Relaxed surfaces of VSi2 (F222)

Miller indices refer to the conventional cell with roughly a = 7.8 Å, b = 4.5 Å, c = 16.9 Å. A slab's termination, or an adsorbate's site, needn't be the most stable one. Unless it was free, the lattice is the bulk crystal's, which may come from another functional.

A (001) slab (16 Si and 8 V atoms), relaxed in r2SCAN with the first 12 atoms held:
24
Lattice="4.5012 0 0 2.2475 3.8999 0 0 0 29.5081" pbc="T T F"
Si 1.116 0.685 11.548
V 3.374 1.95 11.494
Si 5.633 3.215 11.548
V 0 0 13.685
Si 2.264 1.308 13.685
Si 4.485 2.592 13.685
Si 1.151 0.624 15.823
Si 5.598 3.275 15.823
V 3.374 1.95 15.876
Si 3.345 0.633 17.957
V 1.124 1.95 17.957
Si 3.403 3.267 17.957
Si 2.268 1.268 7.242
Si 4.481 2.632 7.242
V 0 0 7.374
V 2.251 0 9.428
Si 4.534 1.317 9.401
Si 2.215 2.583 9.401
V 0 0 20.05
Si 2.247 1.264 20.082
Si 4.501 2.635 20.082
V 3.374 1.95 22.105
Si 1.084 0.645 22.239
Si 5.664 3.254 22.239

A (011) slab (40 Si and 20 V atoms), relaxed in r2SCAN:
60
Lattice="7.7945 0 0 0 8.8346 0 0 0 24.4285" pbc="T T F"
Si 2.655 1.464 7.287
V 0.032 1.525 7.445
Si 5.285 1.474 7.404
Si 4.336 3.795 7.774
Si 7.151 3.865 7.789
V 1.851 3.724 7.906
Si 6.56 8.228 7.93
Si 1.304 8.294 7.962
V 3.903 8.279 7.991
Si 5.205 6.186 8.241
Si 2.54 6.171 8.269
V 0.025 6.116 8.457
V 3.918 2.069 9.504
Si 6.499 2.091 9.468
Si 1.323 2.043 9.586
V 5.798 4.47 9.941
Si 0.662 4.377 10.032
Si 3.183 4.395 9.979
V 0.01 8.826 10.083
Si 2.632 8.808 10.073
Si 5.202 8.813 10.068
Si 1.326 6.714 10.494
V 3.912 6.683 10.552
Si 6.492 6.762 10.607
Si 2.61 2.645 11.668
V 0.013 2.692 11.694
Si 5.218 2.666 11.695
Si 1.292 0.574 12.214
V 3.911 0.574 12.214
Si 6.505 0.574 12.214
V 1.939 4.991 12.214
Si 4.557 4.991 12.214
Si 7.1 4.991 12.214
V 0.013 7.29 12.734
Si 5.218 7.316 12.734
Si 2.61 7.338 12.761
Si 6.492 3.221 13.822
Si 1.326 3.269 13.935
V 3.912 3.3 13.876
V 0.01 1.157 14.346
Si 2.632 1.174 14.355
Si 5.202 1.17 14.361
Si 0.662 5.606 14.396
Si 3.183 5.588 14.449
V 5.798 5.513 14.487
Si 1.323 7.939 14.842
V 3.918 7.914 14.925
Si 6.499 7.892 14.96
V 0.025 3.866 15.972
Si 2.54 3.812 16.159
Si 5.205 3.797 16.188
V 3.903 1.704 16.437
Si 1.304 1.689 16.467
Si 6.56 1.754 16.498
V 1.851 6.259 16.523
Si 7.151 6.118 16.639
Si 4.336 6.187 16.655
V 0.032 8.457 16.983
Si 5.285 8.509 17.025
Si 2.655 8.518 17.141

A (313) slab (40 Si and 20 V atoms), relaxed in r2SCAN with the first 18 atoms held:
60
Lattice="7.7997 0 0 -1.9473 9.1856 0 0 0 23.7688" pbc="T T F"
V 1.946 1.905 10.182
Si 4.528 1.916 10.154
Si 7.163 1.894 10.21
V -0.004 8.328 11.51
Si 2.571 8.269 11.515
Si 5.222 8.288 11.466
Si 0.637 5.882 11.738
Si 3.254 5.872 11.765
V 5.845 5.877 11.751
V 3.895 3.426 11.993
Si 1.259 3.472 12.021
Si 6.53 3.479 12.004
Si 0.627 1.089 12.247
Si 3.261 1.067 12.303
V 5.844 1.078 12.275
Si -1.331 7.442 13.608
Si 1.32 7.461 13.559
V 3.895 7.501 13.603
Si 7.102 0.749 7.288
V 1.924 0.696 7.43
Si 4.493 0.712 7.357
Si 3.334 7.554 7.613
Si 1.464 5.138 7.743
Si 6.508 5.122 7.738
Si 0.506 7.456 7.651
V 5.843 7.57 7.677
V 3.985 5.146 7.857
Si 0.66 2.658 8.042
Si 3.285 2.737 7.995
V 5.832 2.717 8.138
Si 1.318 9.112 9.379
V 3.906 9.154 9.438
Si -1.328 9.111 9.462
V 1.946 6.704 9.646
Si -0.667 6.668 9.675
Si 4.541 6.719 9.673
V 0.024 4.228 9.808
Si 2.655 4.299 9.851
Si 5.176 4.307 9.915
Si -0.646 5.035 13.831
Si 4.564 5.065 13.831
V 1.941 5.059 13.938
V 0.013 2.593 14.115
Si 2.645 2.634 14.122
Si 5.172 2.615 14.091
V 1.933 0.244 14.336
Si 4.504 0.25 14.307
Si 7.155 0.258 14.403
V -0.043 6.667 15.629
Si 5.226 6.621 15.748
Si 2.58 6.692 15.71
V 5.862 4.189 15.821
Si 0.496 4.207 15.914
Si 3.418 4.192 15.892
V 3.98 1.744 16.132
Si 6.485 1.853 16.236
Si 1.462 1.796 16.255
V 3.844 8.655 16.329
Si -1.371 8.653 16.399
Si 1.213 8.612 16.496

A (010) slab (40 Si and 20 V atoms), relaxed in r2SCAN with the first 24 atoms held:
60
Lattice="7.7945 0 0 3.8972 8.5428 0 0 0 24.7296" pbc="T T F"
Si 2.588 2.137 10.623
Si 9.103 6.405 10.623
Si 1.282 0 10.658
V 3.897 0 10.658
Si 6.512 0 10.658
Si 5.206 2.137 10.693
V 7.794 2.191 10.658
V 3.897 6.352 10.658
Si 6.486 6.405 10.693
V 1.949 4.271 11.784
Si 4.581 4.271 11.784
Si 7.11 4.271 11.784
V 0 0 12.91
Si 2.615 0 12.91
Si 5.18 0 12.91
Si 1.309 2.137 12.945
Si 6.486 2.137 12.875
V 3.897 2.191 12.91
Si 5.206 6.405 12.875
V 7.794 6.352 12.91
Si 10.383 6.405 12.945
Si 3.213 4.271 14.036
V 5.846 4.271 14.036
Si 8.479 4.271 14.036
Si 4.572 4.239 7.191
Si 7.12 4.303 7.191
V 1.949 4.271 7.344
Si 1.366 2.096 8.347
Si 6.519 2.142 8.329
Si 5.173 6.401 8.329
Si 10.326 6.447 8.347
V 0 0 8.531
Si 5.154 0.028 8.463
V 3.893 2.2 8.487
V 7.798 6.343 8.487
Si 6.537 8.514 8.463
Si 8.474 4.246 9.484
Si 3.218 4.297 9.484
V 5.846 4.271 9.492
V 3.897 0 15.096
Si 6.507 0.001 15.114
Si 2.584 2.143 15.131
Si 9.108 6.4 15.131
Si 5.185 8.542 15.114
Si 5.198 2.162 15.206
V 7.79 2.18 15.175
V 3.902 6.362 15.175
Si 6.494 6.38 15.206
V 1.949 4.271 16.32
Si 7.191 4.246 16.373
Si 4.501 4.297 16.373
V 0 0 17.235
Si 2.605 0.045 17.275
V 3.892 2.133 17.315
V 7.8 6.41 17.315
Si 9.086 8.498 17.275
Si 1.257 2.147 17.449
Si 6.416 2.067 17.406
Si 10.435 6.396 17.449
Si 5.276 6.476 17.406

A (010) slab (80 Si and 40 V atoms), relaxed in r2SCAN:
120
Lattice="7.7945 0 0 0 17.0855 0 0 0 25.8205" pbc="T T F"
Si 0.695 12.735 7.223
Si 3.202 12.894 7.223
V 5.846 12.814 7.383
Si 6.552 2.117 8.328
Si 5.139 6.426 8.328
Si 2.58 10.718 8.335
Si 1.317 14.911 8.335
Si 1.411 2.043 8.356
Si 2.486 6.499 8.356
Si 5.236 10.654 8.374
Si 6.455 14.974 8.374
Si 5.204 0.014 8.521
V 3.931 2.126 8.457
V 7.761 6.417 8.457
Si 6.488 8.529 8.521
Si 1.236 8.602 8.506
V 7.769 10.746 8.527
V 3.922 14.883 8.527
Si 2.661 17.026 8.506
V 3.872 8.559 8.559
V 0.025 17.069 8.559
Si 0.61 4.241 9.367
Si 3.287 4.302 9.367
V 5.846 4.271 9.435
Si 4.572 12.78 9.522
Si 7.12 12.849 9.522
V 1.949 12.814 9.551
Si 2.619 2.147 10.557
Si 5.229 2.129 10.644
V 0.027 2.164 10.586
Si 1.278 6.396 10.557
V 3.871 6.379 10.586
Si 6.463 6.413 10.644
Si 6.462 10.715 10.632
Si 5.23 14.913 10.632
Si 2.581 8.561 10.682
Si 5.16 8.561 10.688
V 7.777 8.564 10.709
Si 1.3 10.697 10.735
V 3.878 10.737 10.694
V 0.019 14.891 10.694
Si 2.597 14.932 10.735
Si 1.316 17.067 10.682
V 3.915 17.065 10.709
Si 6.532 17.067 10.688
V 1.949 4.271 11.675
Si 4.575 4.27 11.688
Si 7.117 4.272 11.688
Si 0.674 12.82 11.846
Si 3.223 12.808 11.846
V 5.846 12.814 11.842
Si 6.504 2.144 12.829
Si 5.188 6.399 12.829
V 0.017 0 12.91
Si 2.625 0 12.91
Si 5.206 0 12.91
Si 1.328 2.147 12.888
V 3.919 2.193 12.866
V 7.772 6.35 12.866
Si 2.569 6.396 12.888
Si 1.272 8.543 12.91
V 3.88 8.543 12.91
Si 6.486 8.543 12.91
Si 2.569 10.69 12.932
Si 1.328 14.938 12.932
Si 5.188 10.687 12.991
V 7.772 10.736 12.955
V 3.919 14.893 12.955
Si 6.504 14.941 12.991
Si 0.674 4.265 13.975
Si 3.223 4.278 13.975
V 5.846 4.271 13.978
V 1.949 12.814 14.145
Si 4.575 12.815 14.133
Si 7.117 12.813 14.133
Si 1.316 0.018 15.138
V 3.915 0.021 15.112
Si 6.532 0.018 15.133
V 0.019 2.194 15.126
Si 2.597 2.154 15.085
V 3.878 6.348 15.126
Si 1.3 6.389 15.085
Si 2.581 8.525 15.138
Si 5.16 8.525 15.133
V 7.777 8.522 15.112
Si 5.23 2.172 15.189
Si 6.462 6.37 15.189
V 3.871 10.706 15.235
Si 6.463 10.672 15.176
V 0.027 14.922 15.235
Si 5.229 14.956 15.176
Si 1.278 10.69 15.264
Si 2.619 14.939 15.264
Si 7.12 4.237 16.299
V 1.949 4.271 16.27
Si 4.572 4.306 16.299
V 5.846 12.814 16.386
Si 0.61 12.845 16.454
Si 3.287 12.784 16.454
V 0.025 0.017 17.262
Si 2.661 0.059 17.315
V 3.922 2.203 17.294
V 7.769 6.34 17.294
Si 1.236 8.484 17.315
V 3.872 8.526 17.262
Si 6.488 8.557 17.299
Si 5.204 17.072 17.299
Si 6.455 2.111 17.447
Si 5.236 6.431 17.447
V 7.761 10.668 17.364
V 3.931 14.96 17.364
Si 1.317 2.175 17.485
Si 2.58 6.368 17.485
Si 2.486 10.586 17.464
Si 5.139 10.659 17.493
Si 1.411 15.042 17.464
Si 6.552 14.969 17.493
V 5.846 4.271 18.437
Si 3.202 4.192 18.598
Si 0.695 4.351 18.598
